Relaxed structures from a DFT study of these cases:
- an O vacancy with added 2 F near the interface of amorphous SiO2 on amorphous InGaZnO4
- an O vacancy near the interface of amorphous SiO2 on amorphous InGaZnO4

They can include metastable forms and reference structures, such as a clean host or a free molecule. Learned potentials proposed many of the starting structures, and made any amorphous part.

A periodic cell (F2Ga20In20O149Si35Zn20), relaxed in r2SCAN:
246
Lattice="11 0 0 0 11 0 0 0 26.3236" pbc="T T T"
O 6.951 4.548 0.042
O 4.734 10.317 0.082
O 7.597 9.969 0.18
Si 9.285 10.072 0.157
O 6.77 1.907 0.412
Zn 8.925 2.175 0.464
O 1.546 7.46 0.513
O 4.693 3.785 0.555
Zn 0.486 5.71 0.593
Ga 6.276 0.179 0.742
O 9.692 0.513 0.651
O 2.295 2.473 0.71
O 2.062 10.428 0.788
F 10.671 3.193 0.947
In 5.444 5.804 0.942
O 9.567 5.912 1.07
O 9.984 8.969 1.149
O 6.696 7.457 1.151
Ga 0.904 8.7 1.891
Zn 3.038 3.882 1.974
In 8.674 7.5 1.952
In 1.83 1.013 2.166
O 1.211 4.827 2.263
F 8.819 3.244 2.443
O 6.042 10.798 2.504
O 4.326 5.415 2.682
Zn 4.596 9.379 2.681
Ga 10.781 3.636 2.752
O 2.686 8.444 2.828
O 10.928 7.48 3.098
O 0.704 10.236 3.133
O 5.933 2.834 3.178
O 0.393 2.014 3.331
O 3.466 10.919 3.281
O 3.101 2.529 3.45
Zn 7.681 2.335 3.699
Zn 3.66 6.989 3.731
O 8.157 8.528 3.694
Ga 5.543 4.517 3.799
O 7.019 5.617 3.913
Zn 0.819 5.931 3.92
Zn 7.345 10.24 3.899
In 4.954 1.183 4.007
Ga 2.223 9.836 4.139
O 5.135 8.218 4.237
O 8.543 0.75 4.301
O 10.349 4.517 4.405
In 10.64 0.595 4.67
In 9.954 8.187 4.815
Zn 6.823 7.392 4.886
O 2.436 6.162 4.962
Ga 2.537 2.226 5.183
In 8.419 4.928 5.346
O 6.1 10.879 5.284
O 1.751 0.565 5.392
O 4.768 4.586 5.466
O 7.298 3.13 5.597
O 2.66 9.017 5.698
O 10.618 9.829 5.796
O 4.245 1.906 5.93
O 8.596 6.94 5.862
Zn 4.995 9.294 5.968
O 0.202 6.982 6.095
O 10.116 1.858 6.316
O 1.85 3.582 6.27
Zn 10.865 3.65 6.264
Ga 3.158 4.988 6.302
In 7.941 1.217 6.43
Ga 1.908 7.524 6.506
Ga 5.615 3.489 6.746
O 6.199 7.918 6.934
In 1.981 10.483 7.247
O 9.459 4.743 7.255
O 3.049 6.405 7.455
Ga 10.008 6.595 7.494
O 8.178 10.446 7.459
O 6.129 1.812 7.626
O 4.233 10.131 7.585
Ga 4.496 0.95 7.662
O 6.584 4.888 7.659
Zn 10.048 9.787 7.668
O 3.993 3.906 7.911
Ga 7.511 8.784 7.892
O 2.737 1.261 8.202
O 1.56 8.609 8.165
Zn 10.381 1.664 8.348
Zn 5.617 6.582 8.34
O 9.212 8.082 8.29
O 8.491 2.199 8.456
Ga 2.398 3.03 8.477
O 0.314 10.986 8.472
Ga 7.96 4.011 8.591
O 0.567 3.23 8.784
O 0.369 6.129 8.762
Ga 6.8 1.458 9.434
In 2.275 6.961 9.399
O 4.348 7.622 9.497
O 6.84 9.073 9.601
O 5.023 0.702 9.699
Ga 10.775 4.663 9.665
In 4.756 9.6 9.746
O 6.629 3.289 9.929
Zn 4.849 4.116 9.857
O 8.938 4.904 9.903
Zn 0.928 9.653 9.989
O 3.146 3.034 10.262
O 6.254 6.066 10.42
O 3.461 5.561 10.584
O 2.838 10.113 10.745
O 7.668 0.687 10.862
In 8.358 9.617 10.903
O 10.307 10.326 10.854
In 3.146 1.12 10.981
O 1.376 8.002 11.083
Ga 7.912 5.837 11.2
O 0.527 4.973 11.327
Ga 4.765 6.729 11.316
O 9.765 2.522 11.411
Zn 2.357 4.266 11.535
O 8.947 7.294 11.649
Ga 10.571 0.899 11.816
In 7.736 2.655 11.818
O 1.27 1.6 11.96
O 4.759 8.5 12.037
O 5.705 2.507 12.348
In 0.132 6.909 12.343
Zn 10.559 3.84 12.613
O 7.611 4.643 12.579
In 2.693 8.933 12.727
O 7.573 9.474 12.829
O 3.6 1.108 13.062
O 4.567 5.721 13.072
O 9.92 0.065 13.401
O 2.185 6.87 13.387
Si 5.106 1.537 13.539
O 2.45 4.173 13.465
Zn 8.502 7.885 13.542
Ga 5.754 9.197 13.523
O 10.227 5.506 13.639
O 5.93 0.135 13.655
Zn 7.908 0.209 13.714
O 10.395 8.396 13.678
O 1.362 10.164 13.75
In 5.957 4.224 13.894
Si 3.115 5.628 13.895
In 1.895 2.035 13.986
O 8.212 2.107 14.009
O 10.852 2.69 14.139
Si 10.825 9.891 14.132
O 6.634 7.746 14.39
O 4.078 9.218 14.507
O 5.097 2.538 14.782
Si 9.461 2.554 14.974
Si 9.758 5.462 15.187
O 8.651 6.656 15.406
O 9.091 4.035 15.535
O 6.36 5.297 15.539
O 3.43 5.657 15.483
Si 6.998 6.733 15.62
O 10.357 10.029 15.694
O 2.111 2.037 15.965
O 0.043 5.706 16.12
Si 4.054 9.7 16.073
O 9.719 1.551 16.212
O 5.382 10.6 16.271
O 2.744 10.534 16.489
O 7.895 10.767 16.473
Si 9.501 0.009 16.649
Si 3.6 5.131 17.012
O 6.65 7.419 17.038
Si 2.475 1.018 17.129
O 4.4 3.752 17.065
O 4.215 8.47 17.097
Si 6.509 0.194 17.241
O 6.318 1.795 17.384
O 2.1 4.972 17.625
Si 0.582 5.525 17.621
Si 4.97 2.537 17.934
Si 5.261 7.515 17.873
O 3.795 1.426 18
O 4.462 6.123 17.968
O 1.273 0.944 18.206
O 9.934 10.761 18.176
O 0.549 7.006 18.285
O 10.602 4.542 18.458
O 6.455 10.553 18.729
Si 10.928 0.715 19.039
O 10.081 2.073 19.28
O 5.737 8.093 19.321
O 5.37 3.098 19.41
O 2.588 8.111 19.6
Si 10.364 3.585 19.739
Si 1.139 7.391 19.725
Si 5.857 9.62 19.899
O 4.326 9.973 20.318
O 3.155 4.057 20.422
O 0.291 0.042 20.453
O 0.154 8.41 20.506
O 0.693 3.518 20.65
O 1.328 6.04 20.581
Si 4.734 3.873 20.66
O 9.141 4.143 20.665
O 5.317 5.378 20.859
Si 3.326 8.829 20.859
Si 1.795 4.588 21.085
Si 0.609 9.737 21.334
O 6.704 9.787 21.257
O 4.059 7.662 21.733
O 2.178 9.578 21.717
O 4.985 3.037 22.023
Si 5.042 6.422 22.064
Si 8.85 3.991 22.25
O 6.494 7.004 22.43
O 7.571 3.043 22.494
O 1.955 4.716 22.683
O 10.831 9.854 22.724
Si 6.745 10.384 22.783
O 6.074 0.855 22.874
O 8.918 8.073 22.888
Si 6.141 2.455 22.987
O 10.207 3.462 22.953
O 8.551 5.436 22.985
O 8.329 10.637 23.079
Si 7.872 6.903 23.225
O 4.408 5.571 23.32
Si 9.438 9.526 23.425
Si 2.965 5.045 23.887
O 6.095 9.39 23.858
O 5.84 2.923 24.515
Si 10.582 3.471 24.538
O 2.408 6.312 24.746
O 0.758 2.392 24.811
O 3.02 3.671 24.76
O 7.593 6.924 24.836
O 9.707 9.541 25.01
O 2.967 0.89 25.08
O 10.886 4.979 25.119
O 2.847 9.061 25.083
O 9.089 3.185 25.186
Si 2.275 2.359 25.411
In 8.743 5.29 25.624
Si 2.766 7.555 25.726
In 6.192 8.457 25.653
Si 3.136 10.466 25.891
Si 6.003 3.231 26.095
O 4.324 7.288 26.224

A periodic cell (F2Ga20In20O149Si35Zn20), relaxed in r2SCAN:
246
Lattice="11 0 0 0 11 0 0 0 26.3236" pbc="T T T"
O 6.949 4.546 0.042
O 4.733 10.316 0.081
O 7.595 9.967 0.18
Si 9.283 10.07 0.159
O 6.769 1.905 0.412
Zn 8.924 2.174 0.465
O 1.543 7.459 0.513
O 4.691 3.784 0.555
Zn 0.484 5.708 0.593
Ga 6.274 0.178 0.742
O 9.688 0.511 0.656
O 2.294 2.472 0.71
O 2.061 10.428 0.788
F 10.671 3.192 0.947
In 5.442 5.803 0.942
O 9.565 5.911 1.069
O 9.982 8.966 1.149
O 6.693 7.456 1.152
Ga 0.902 8.698 1.892
Zn 3.036 3.881 1.973
In 8.671 7.498 1.951
In 1.829 1.012 2.165
O 1.21 4.825 2.263
F 8.818 3.243 2.443
O 6.04 10.797 2.504
O 4.324 5.414 2.682
Zn 4.595 9.377 2.681
Ga 10.781 3.635 2.752
O 2.684 8.443 2.828
O 10.926 7.477 3.099
O 0.702 10.235 3.133
O 5.932 2.833 3.179
O 0.392 2.013 3.331
O 3.464 10.918 3.281
O 3.1 2.527 3.45
Zn 7.68 2.334 3.699
Zn 3.659 6.988 3.731
O 8.155 8.527 3.694
Ga 5.542 4.516 3.799
O 7.018 5.616 3.913
Zn 0.818 5.93 3.921
Zn 7.344 10.239 3.898
In 4.953 1.182 4.007
Ga 2.222 9.835 4.139
O 5.134 8.217 4.238
O 8.541 0.749 4.301
O 10.348 4.515 4.405
In 10.638 0.594 4.67
In 9.953 8.186 4.814
Zn 6.821 7.391 4.885
O 2.435 6.161 4.962
Ga 2.535 2.225 5.182
In 8.418 4.927 5.346
O 6.099 10.877 5.284
O 1.749 0.564 5.392
O 4.767 4.585 5.466
O 7.297 3.129 5.598
O 2.659 9.015 5.698
O 10.616 9.828 5.796
O 4.244 1.905 5.93
O 8.594 6.939 5.862
Zn 4.994 9.293 5.969
O 0.201 6.981 6.095
O 10.115 1.856 6.317
O 1.849 3.581 6.271
Zn 10.864 3.649 6.265
Ga 3.157 4.987 6.302
In 7.939 1.216 6.43
Ga 1.907 7.523 6.506
Ga 5.614 3.488 6.746
O 6.198 7.918 6.935
In 1.979 10.482 7.246
O 9.457 4.742 7.255
O 3.048 6.404 7.455
Ga 10.006 6.594 7.495
O 8.177 10.445 7.459
O 6.127 1.81 7.626
O 4.232 10.13 7.585
Ga 4.495 0.949 7.662
O 6.582 4.887 7.659
Zn 10.047 9.786 7.668
O 3.991 3.905 7.911
Ga 7.51 8.783 7.892
O 2.736 1.26 8.202
O 1.559 8.608 8.165
Zn 10.379 1.663 8.348
Zn 5.615 6.582 8.341
O 9.211 8.081 8.29
O 8.49 2.199 8.456
Ga 2.396 3.029 8.477
O 0.313 10.985 8.473
Ga 7.958 4.01 8.591
O 0.565 3.229 8.784
O 0.368 6.128 8.762
Ga 6.798 1.458 9.434
In 2.273 6.96 9.4
O 4.346 7.621 9.498
O 6.838 9.074 9.601
O 5.021 0.701 9.699
Ga 10.774 4.662 9.665
In 4.755 9.6 9.746
O 6.628 3.289 9.929
Zn 4.848 4.115 9.857
O 8.936 4.903 9.903
Zn 0.926 9.652 9.99
O 3.144 3.033 10.262
O 6.253 6.066 10.42
O 3.46 5.56 10.584
O 2.836 10.113 10.745
O 7.666 0.687 10.862
In 8.357 9.618 10.903
O 10.305 10.326 10.855
In 3.144 1.119 10.982
O 1.374 8.002 11.083
Ga 7.911 5.837 11.201
O 0.525 4.973 11.328
Ga 4.764 6.729 11.316
O 9.764 2.522 11.412
Zn 2.355 4.265 11.536
O 8.946 7.293 11.65
Ga 10.571 0.898 11.817
In 7.735 2.655 11.818
O 1.27 1.599 11.961
O 4.758 8.499 12.038
O 5.705 2.507 12.349
In 0.131 6.908 12.344
Zn 10.558 3.84 12.614
O 7.61 4.643 12.579
In 2.692 8.932 12.728
O 7.572 9.474 12.829
O 3.599 1.108 13.063
O 4.566 5.72 13.073
O 9.919 0.064 13.402
O 2.184 6.869 13.388
Si 5.105 1.537 13.54
O 2.449 4.173 13.466
Zn 8.501 7.885 13.542
Ga 5.753 9.197 13.524
O 10.226 5.505 13.64
O 5.929 0.135 13.656
Zn 7.907 0.209 13.716
O 10.393 8.396 13.679
O 1.361 10.163 13.751
In 5.957 4.224 13.895
Si 3.114 5.628 13.896
In 1.895 2.035 13.987
O 8.211 2.107 14.01
O 10.852 2.69 14.14
Si 10.824 9.89 14.133
O 6.633 7.746 14.391
O 4.077 9.218 14.507
O 5.096 2.538 14.783
Si 9.461 2.554 14.975
Si 9.757 5.463 15.188
O 8.65 6.656 15.407
O 9.09 4.035 15.537
O 6.359 5.297 15.54
O 3.429 5.657 15.483
Si 6.997 6.733 15.621
O 10.357 10.028 15.695
O 2.111 2.038 15.966
O 0.042 5.707 16.121
Si 4.053 9.701 16.074
O 9.718 1.551 16.213
O 5.381 10.6 16.272
O 2.743 10.534 16.49
O 7.894 10.767 16.474
Si 9.5 0.009 16.65
Si 3.599 5.131 17.012
O 6.649 7.419 17.039
Si 2.475 1.019 17.131
O 4.399 3.752 17.066
O 4.214 8.471 17.098
Si 6.509 0.194 17.242
O 6.318 1.795 17.386
O 2.099 4.972 17.626
Si 0.581 5.526 17.622
Si 4.97 2.538 17.935
Si 5.26 7.516 17.874
O 3.794 1.427 18.002
O 4.46 6.123 17.969
O 1.272 0.944 18.208
O 9.933 10.762 18.177
O 0.549 7.008 18.286
O 10.6 4.544 18.459
O 6.455 10.552 18.73
Si 10.927 0.716 19.04
O 10.08 2.074 19.28
O 5.736 8.093 19.322
O 5.37 3.098 19.411
O 2.587 8.113 19.602
Si 10.363 3.586 19.74
Si 1.139 7.392 19.726
Si 5.856 9.62 19.9
O 4.326 9.974 20.32
O 3.154 4.055 20.422
O 0.289 0.043 20.454
O 0.154 8.41 20.507
O 1.329 6.041 20.58
O 0.691 3.519 20.65
Si 4.733 3.873 20.661
O 9.139 4.144 20.666
O 5.313 5.379 20.859
Si 3.325 8.83 20.861
Si 1.794 4.588 21.084
Si 0.608 9.738 21.335
O 6.705 9.787 21.258
O 4.058 7.664 21.735
O 2.177 9.58 21.718
O 4.984 3.038 22.023
Si 5.041 6.423 22.065
Si 8.849 3.99 22.251
O 6.494 7.003 22.43
O 7.569 3.043 22.495
O 1.955 4.716 22.682
O 10.83 9.854 22.725
Si 6.744 10.384 22.784
O 6.072 0.855 22.873
O 8.917 8.074 22.89
Si 6.139 2.455 22.987
O 10.206 3.462 22.953
O 8.55 5.436 22.987
O 8.327 10.637 23.081
Si 7.87 6.903 23.226
O 4.407 5.572 23.322
Si 9.437 9.527 23.427
Si 2.964 5.045 23.887
O 6.094 9.389 23.858
O 5.838 2.922 24.516
Si 10.581 3.469 24.538
O 2.405 6.311 24.746
O 0.756 2.39 24.811
O 3.019 3.67 24.76
O 7.591 6.923 24.837
O 9.706 9.542 25.011
O 2.966 0.889 25.08
O 10.884 4.977 25.12
O 2.845 9.06 25.083
O 9.088 3.182 25.186
Si 2.274 2.358 25.411
In 8.741 5.288 25.623
Si 2.764 7.554 25.726
In 6.189 8.456 25.653
Si 3.135 10.466 25.89
Si 6.001 3.23 26.095
O 4.322 7.287 26.224

A periodic cell (F2Ga20In20O149Si35Zn20), relaxed in r2SCAN:
246
Lattice="11 0 0 0 11 0 0 0 26.3236" pbc="T T T"
O 7.687 10.103 0.14
O 5.644 1.804 0.242
O 4.664 10.128 0.234
O 4.469 4.195 0.297
O 6.899 4.349 0.301
Zn 0.418 5.815 0.504
O 1.574 7.457 0.528
O 2.354 2.452 0.659
Ga 6.476 0.357 0.846
Zn 9.734 1.946 0.842
O 2.023 10.312 0.772
In 5.526 5.892 1.028
O 9.539 5.982 1.015
O 6.734 7.556 1.161
O 10.018 9.067 1.173
F 7.934 1.475 1.567
Zn 3.045 4.064 1.722
Ga 0.958 8.784 1.819
In 8.705 7.576 1.903
In 1.75 1.002 2.039
O 1.23 4.877 2.074
Zn 4.407 9.585 2.234
O 10.839 1.942 2.501
O 6.031 10.719 2.518
O 4.341 5.426 2.716
O 2.793 8.579 2.821
Ga 0.42 3.571 3.128
F 8.919 3.755 3.06
O 0.057 7.553 3.056
O 0.731 10.33 3.115
O 3.411 0.184 3.216
O 5.799 2.794 3.181
Zn 7.682 2.34 3.407
O 2.181 2.787 3.51
O 8.221 8.502 3.68
Ga 5.571 4.506 3.817
Zn 3.818 7.115 3.766
O 7.02 5.614 3.88
Zn 0.984 6.072 3.869
Zn 7.369 10.168 3.884
In 5.121 1.038 4.073
Ga 2.279 9.965 4.117
O 8.503 0.78 4.231
O 5.249 8.25 4.338
In 10.573 0.613 4.558
O 10.818 4.529 4.593
In 10.01 8.177 4.773
Zn 6.889 7.321 4.924
O 2.559 6.229 4.952
In 8.634 4.8 5.065
Ga 2.507 2.218 5.246
O 1.63 0.596 5.35
O 6.252 10.843 5.371
O 4.785 4.519 5.473
O 7.321 3.187 5.563
O 8.713 6.795 5.726
O 2.627 9.101 5.67
O 10.446 9.894 5.729
O 4.186 1.769 5.805
Zn 5.078 9.254 6.008
O 0.271 7.06 6.079
O 10.147 1.914 6.202
In 7.949 1.246 6.34
Ga 3.229 5.027 6.32
O 1.964 3.587 6.418
Zn 10.971 3.681 6.486
Ga 1.969 7.573 6.506
Ga 5.767 3.611 6.779
O 6.306 7.922 6.981
O 9.469 4.745 7.232
In 2.01 10.517 7.234
Ga 10.011 6.59 7.403
O 3.083 6.442 7.459
Ga 4.538 0.965 7.642
O 6.135 1.871 7.55
Zn 10.047 9.84 7.625
O 4.273 10.138 7.56
O 8.165 10.586 7.614
O 6.639 4.975 7.73
O 4.092 3.922 7.927
Ga 7.549 8.871 7.926
O 2.775 1.287 8.148
O 9.245 8.111 8.174
O 1.622 8.65 8.174
Zn 10.378 1.663 8.309
O 0.333 0.014 8.428
O 8.524 2.238 8.392
Ga 2.447 3.065 8.431
Zn 5.732 6.644 8.435
Ga 8.04 4.06 8.558
O 0.577 3.252 8.739
O 0.39 6.151 8.714
Ga 6.88 1.46 9.351
In 2.3 6.973 9.399
O 4.373 7.644 9.52
O 5.079 0.718 9.637
Ga 10.81 4.7 9.648
O 6.868 9.036 9.643
In 4.785 9.623 9.74
Zn 4.901 4.116 9.835
O 6.684 3.281 9.901
O 8.977 4.927 9.912
Zn 0.957 9.657 9.966
O 3.157 3.044 10.236
O 6.273 6.073 10.458
O 3.48 5.57 10.584
O 2.868 10.14 10.732
O 7.697 0.693 10.821
O 10.339 10.339 10.824
In 8.386 9.641 10.917
In 3.167 1.144 10.977
O 1.398 8.015 11.084
Ga 7.941 5.838 11.215
O 0.552 4.982 11.317
Ga 4.772 6.736 11.336
O 9.775 2.525 11.4
Zn 2.384 4.27 11.53
O 8.974 7.296 11.662
Ga 10.59 0.908 11.799
In 7.736 2.651 11.783
O 1.285 1.615 11.952
O 4.764 8.504 12.059
O 5.707 2.502 12.334
In 0.153 6.911 12.346
Zn 10.567 3.842 12.599
O 7.632 4.632 12.579
In 2.704 8.941 12.73
O 7.583 9.475 12.833
O 3.604 1.114 13.061
O 4.576 5.719 13.085
O 9.93 0.06 13.373
O 2.195 6.869 13.388
Si 5.113 1.539 13.532
O 2.458 4.17 13.464
Ga 5.758 9.198 13.541
O 10.243 5.502 13.64
Zn 8.519 7.89 13.551
O 5.929 0.132 13.652
Zn 7.911 0.207 13.701
O 10.414 8.398 13.68
O 1.372 10.176 13.752
In 5.98 4.224 13.893
Si 3.121 5.626 13.901
In 1.894 2.032 13.988
O 8.208 2.093 13.987
O 10.847 2.686 14.134
Si 10.832 9.899 14.124
O 6.657 7.767 14.418
O 4.076 9.207 14.52
O 5.112 2.541 14.774
Si 9.45 2.541 14.959
Si 9.757 5.439 15.181
O 8.666 6.645 15.415
O 9.058 4.021 15.507
O 6.358 5.308 15.537
O 3.419 5.659 15.492
Si 7.012 6.735 15.636
O 10.343 10.037 15.68
O 2.065 1.992 15.973
O 0.039 5.619 16.132
Si 4.047 9.682 16.088
O 9.693 1.546 16.207
O 5.367 10.595 16.276
O 2.726 10.497 16.512
O 7.88 10.748 16.501
Si 9.486 0.004 16.649
O 4.395 3.739 17.048
Si 3.603 5.124 17.016
Si 2.448 0.984 17.142
O 6.667 7.406 17.064
O 4.228 8.455 17.11
Si 6.491 0.181 17.256
O 6.307 1.784 17.383
O 2.109 4.95 17.642
Si 0.576 5.458 17.635
Si 4.951 2.52 17.919
Si 5.273 7.502 17.892
O 3.777 1.41 17.986
O 4.472 6.107 17.975
O 1.266 0.913 18.247
O 9.928 10.74 18.171
O 0.499 6.944 18.282
O 10.628 4.463 18.498
O 6.405 10.552 18.75
Si 10.913 0.669 19.067
O 10.066 2.023 19.333
O 5.731 8.088 19.345
O 5.329 3.067 19.402
O 2.529 8.055 19.59
Si 1.085 7.329 19.721
Si 10.373 3.529 19.793
Si 5.796 9.623 19.919
O 4.245 9.932 20.3
O 3.123 4.024 20.48
O 0.091 8.342 20.492
O 0.245 10.971 20.479
O 1.277 5.979 20.579
O 0.678 3.444 20.735
Si 4.706 3.819 20.667
O 9.184 4.118 20.744
O 5.3 5.32 20.849
Si 3.266 8.773 20.849
Si 1.76 4.551 21.134
Si 0.544 9.652 21.345
O 6.598 9.85 21.299
O 4.018 7.608 21.704
O 2.115 9.494 21.727
O 4.963 2.946 22.004
Si 4.996 6.367 22.044
Si 8.81 3.872 22.297
O 7.559 2.876 22.374
O 6.436 6.934 22.445
O 1.879 4.723 22.732
O 10.744 9.71 22.728
O 8.841 7.866 22.811
Si 6.674 10.354 22.856
Si 6.13 2.447 23.001
O 6.058 0.842 23.087
O 10.064 3.292 23.134
O 8.42 5.255 23.094
O 8.273 10.46 23.153
O 4.356 5.513 23.285
Si 7.78 6.751 23.277
Si 9.357 9.293 23.396
Si 2.967 4.938 23.898
O 5.97 9.334 23.872
O 5.97 3.21 24.429
O 3.093 3.46 24.588
Si 10.579 3.405 24.667
O 0.789 2.356 24.87
O 2.452 6.126 24.891
O 7.483 6.795 24.883
O 2.826 8.948 25.036
O 9.571 9.081 24.978
O 2.954 0.743 25.08
O 10.843 4.953 25.12
Si 2.33 2.241 25.356
O 9.308 3.07 25.666
In 8.614 5.132 25.734
Si 2.805 7.465 25.749
In 6.185 8.534 25.701
Si 3.134 10.322 25.882
Si 5.736 3.307 26.041
O 10.147 0.37 26.272
O 4.346 7.301 26.279
Si 9.383 10.003 26.3

A periodic cell (F2Ga20In20O149Si35Zn20), relaxed in r2SCAN:
246
Lattice="11 0 0 0 11 0 0 0 26.3236" pbc="T T T"
Zn 8.725 1.748 0.038
O 6.926 4.503 0.023
O 6.626 1.815 0.135
O 7.679 9.911 0.103
O 4.81 10.274 0.118
O 4.659 3.766 0.528
Zn 0.471 5.826 0.548
O 1.586 7.491 0.511
O 2.195 2.524 0.74
Ga 6.415 0.127 0.818
O 2.144 10.421 0.837
In 5.475 5.787 0.946
O 9.573 6.059 0.976
O 6.721 7.45 1.121
O 10.067 9.11 1.134
F 8.26 0.93 1.798
In 8.701 7.636 1.888
Ga 0.969 8.771 1.869
Zn 3.066 3.891 1.963
In 1.92 1.019 2.211
O 1.117 4.793 2.181
F 9.09 3.483 2.279
O 6.044 10.712 2.543
O 4.376 5.367 2.691
Zn 4.611 9.361 2.687
O 2.748 8.45 2.839
Ga 10.839 3.673 2.919
O 0.266 1.945 3.132
O 10.973 7.525 3.064
O 6.051 2.793 3.166
O 0.764 10.258 3.154
Zn 7.875 2.226 3.258
O 3.517 10.95 3.342
O 3.061 2.564 3.458
Zn 3.729 6.968 3.739
O 8.2 8.568 3.676
Ga 5.633 4.471 3.812
O 7.072 5.611 3.899
Zn 0.843 5.998 3.914
Zn 7.426 10.292 3.921
In 5.065 1.166 4.047
Ga 2.271 9.836 4.151
O 5.172 8.198 4.263
O 8.575 0.828 4.392
O 10.445 4.544 4.522
In 10.673 0.64 4.695
In 9.988 8.214 4.794
O 2.463 6.162 4.934
Zn 6.871 7.393 4.867
Ga 2.614 2.24 5.224
O 6.16 10.859 5.32
O 1.757 0.614 5.397
In 8.451 4.912 5.359
O 4.801 4.586 5.454
O 7.273 3.199 5.658
O 2.683 9.04 5.717
O 8.635 6.944 5.828
O 10.627 9.857 5.793
O 4.303 1.895 5.925
Zn 5.039 9.292 5.985
O 0.228 7.017 6.085
O 10.173 1.912 6.339
O 1.916 3.598 6.301
Ga 3.202 5.018 6.29
In 7.965 1.307 6.421
Zn 10.929 3.698 6.413
Ga 1.92 7.558 6.527
Ga 5.676 3.548 6.777
O 6.249 7.949 6.948
O 9.47 4.793 7.296
In 2.011 10.514 7.255
O 3.046 6.42 7.448
Ga 10.014 6.644 7.482
O 8.196 10.539 7.507
O 4.258 10.147 7.592
Ga 4.54 0.963 7.678
O 6.154 1.842 7.654
O 6.605 4.95 7.721
Zn 10.059 9.852 7.663
O 4.041 3.936 7.916
Ga 7.533 8.863 7.889
O 2.774 1.294 8.187
O 1.588 8.639 8.175
O 9.231 8.139 8.265
Zn 10.396 1.686 8.373
Zn 5.695 6.636 8.391
O 0.348 0.021 8.48
O 8.523 2.246 8.475
Ga 2.433 3.065 8.457
Ga 7.981 4.049 8.624
O 0.59 3.288 8.743
O 0.376 6.182 8.763
Ga 6.835 1.471 9.438
In 2.298 6.978 9.404
O 4.366 7.635 9.501
O 6.854 9.082 9.606
O 5.045 0.713 9.712
Ga 10.792 4.708 9.658
In 4.771 9.614 9.756
O 6.651 3.304 9.95
Zn 4.873 4.135 9.852
O 8.96 4.926 9.943
Zn 0.941 9.66 9.984
O 3.157 3.05 10.252
O 6.274 6.093 10.454
O 3.476 5.573 10.586
O 2.847 10.127 10.741
O 10.317 10.33 10.843
O 7.688 0.694 10.873
In 8.372 9.616 10.909
In 3.155 1.135 10.969
O 1.388 8.013 11.086
Ga 7.927 5.849 11.236
O 0.547 4.985 11.323
Ga 4.772 6.737 11.332
O 9.775 2.528 11.408
Zn 2.375 4.273 11.535
O 8.963 7.309 11.664
Ga 10.575 0.902 11.806
In 7.747 2.668 11.827
O 1.274 1.609 11.949
O 4.762 8.507 12.04
In 0.142 6.913 12.345
O 5.711 2.506 12.354
Zn 10.586 3.838 12.605
O 7.61 4.65 12.603
In 2.694 8.943 12.721
O 7.574 9.468 12.831
O 3.599 1.105 13.052
O 4.563 5.722 13.082
O 9.922 0.064 13.388
O 2.182 6.872 13.384
Si 5.104 1.531 13.534
O 2.447 4.17 13.467
Ga 5.754 9.194 13.53
O 10.228 5.501 13.632
Zn 8.513 7.894 13.56
O 5.924 0.127 13.654
Zn 7.905 0.207 13.693
O 10.41 8.399 13.684
O 1.367 10.183 13.744
In 5.947 4.218 13.898
Si 3.107 5.63 13.896
In 1.891 2.016 13.983
O 8.207 2.097 14.001
O 10.849 2.685 14.138
Si 10.832 9.899 14.126
O 6.637 7.751 14.404
O 4.067 9.2 14.5
O 5.085 2.527 14.78
Si 9.455 2.544 14.967
Si 9.751 5.447 15.176
O 8.651 6.646 15.405
O 9.073 4.024 15.522
O 6.351 5.294 15.54
O 3.409 5.668 15.485
Si 6.996 6.726 15.625
O 10.361 10.034 15.686
O 2.053 1.984 15.968
O 0.037 5.665 16.114
Si 4.04 9.667 16.07
O 9.697 1.544 16.21
O 5.37 10.563 16.264
O 2.726 10.49 16.491
O 7.886 10.739 16.462
Si 9.488 -0.001 16.64
O 4.376 3.731 17.015
Si 3.586 5.115 17.002
Si 2.449 0.973 17.129
O 6.65 7.399 17.051
O 4.206 8.432 17.085
Si 6.498 0.166 17.226
O 6.306 1.769 17.34
O 2.091 4.934 17.622
Si 0.572 5.485 17.616
Si 4.954 2.512 17.874
Si 5.253 7.49 17.876
O 3.783 1.4 17.964
O 4.454 6.094 17.968
O 1.273 0.885 18.239
O 9.915 10.736 18.166
O 0.542 6.969 18.269
O 10.588 4.511 18.464
O 6.438 10.54 18.721
Si 10.908 0.671 19.047
O 10.073 2.039 19.275
O 5.354 3.082 19.342
O 5.716 8.083 19.323
O 2.57 8.119 19.566
Si 10.341 3.55 19.74
Si 1.147 7.353 19.701
Si 5.84 9.613 19.897
O 4.309 9.965 20.321
O 3.107 3.914 20.435
O 1.391 5.997 20.538
O 0.144 8.344 20.493
O 0.222 10.986 20.468
Si 4.699 3.803 20.609
O 0.644 3.496 20.68
O 9.118 4.088 20.679
O 5.208 5.332 20.795
Si 3.297 8.821 20.841
Si 1.781 4.538 21.085
Si 0.569 9.674 21.329
O 6.691 9.803 21.252
O 4.007 7.636 21.703
O 2.144 9.559 21.702
O 5.024 2.937 21.93
Si 4.972 6.377 22.004
Si 8.836 3.893 22.26
O 6.444 6.916 22.325
O 7.612 2.878 22.481
O 1.915 4.696 22.686
O 8.857 7.894 22.672
O 10.775 9.723 22.717
Si 6.707 10.307 22.812
O 6.08 0.796 22.984
Si 6.137 2.401 22.957
O 10.184 3.411 23.008
O 8.455 5.3 23.017
Si 7.793 6.789 23.15
O 8.292 10.44 23.185
O 4.368 5.534 23.274
Si 9.389 9.27 23.36
O 5.976 9.284 23.802
Si 2.934 5.047 23.879
O 5.793 3.061 24.398
Si 10.629 3.483 24.569
O 2.404 6.343 24.717
O 0.789 2.396 24.825
O 3.009 3.691 24.778
O 7.511 6.874 24.756
O 9.61 8.95 24.929
O 10.93 4.992 25.125
O 2.893 9.082 25.099
O 3.04 0.919 25.171
Si 2.292 2.371 25.445
O 9.216 3.235 25.377
In 8.704 5.31 25.622
In 6.183 8.448 25.631
Si 2.798 7.564 25.711
Si 3.222 10.464 25.935
O 9.925 0.383 26
Si 5.933 3.228 26.001
O 4.338 7.251 26.216
Si 9.375 9.925 26.213
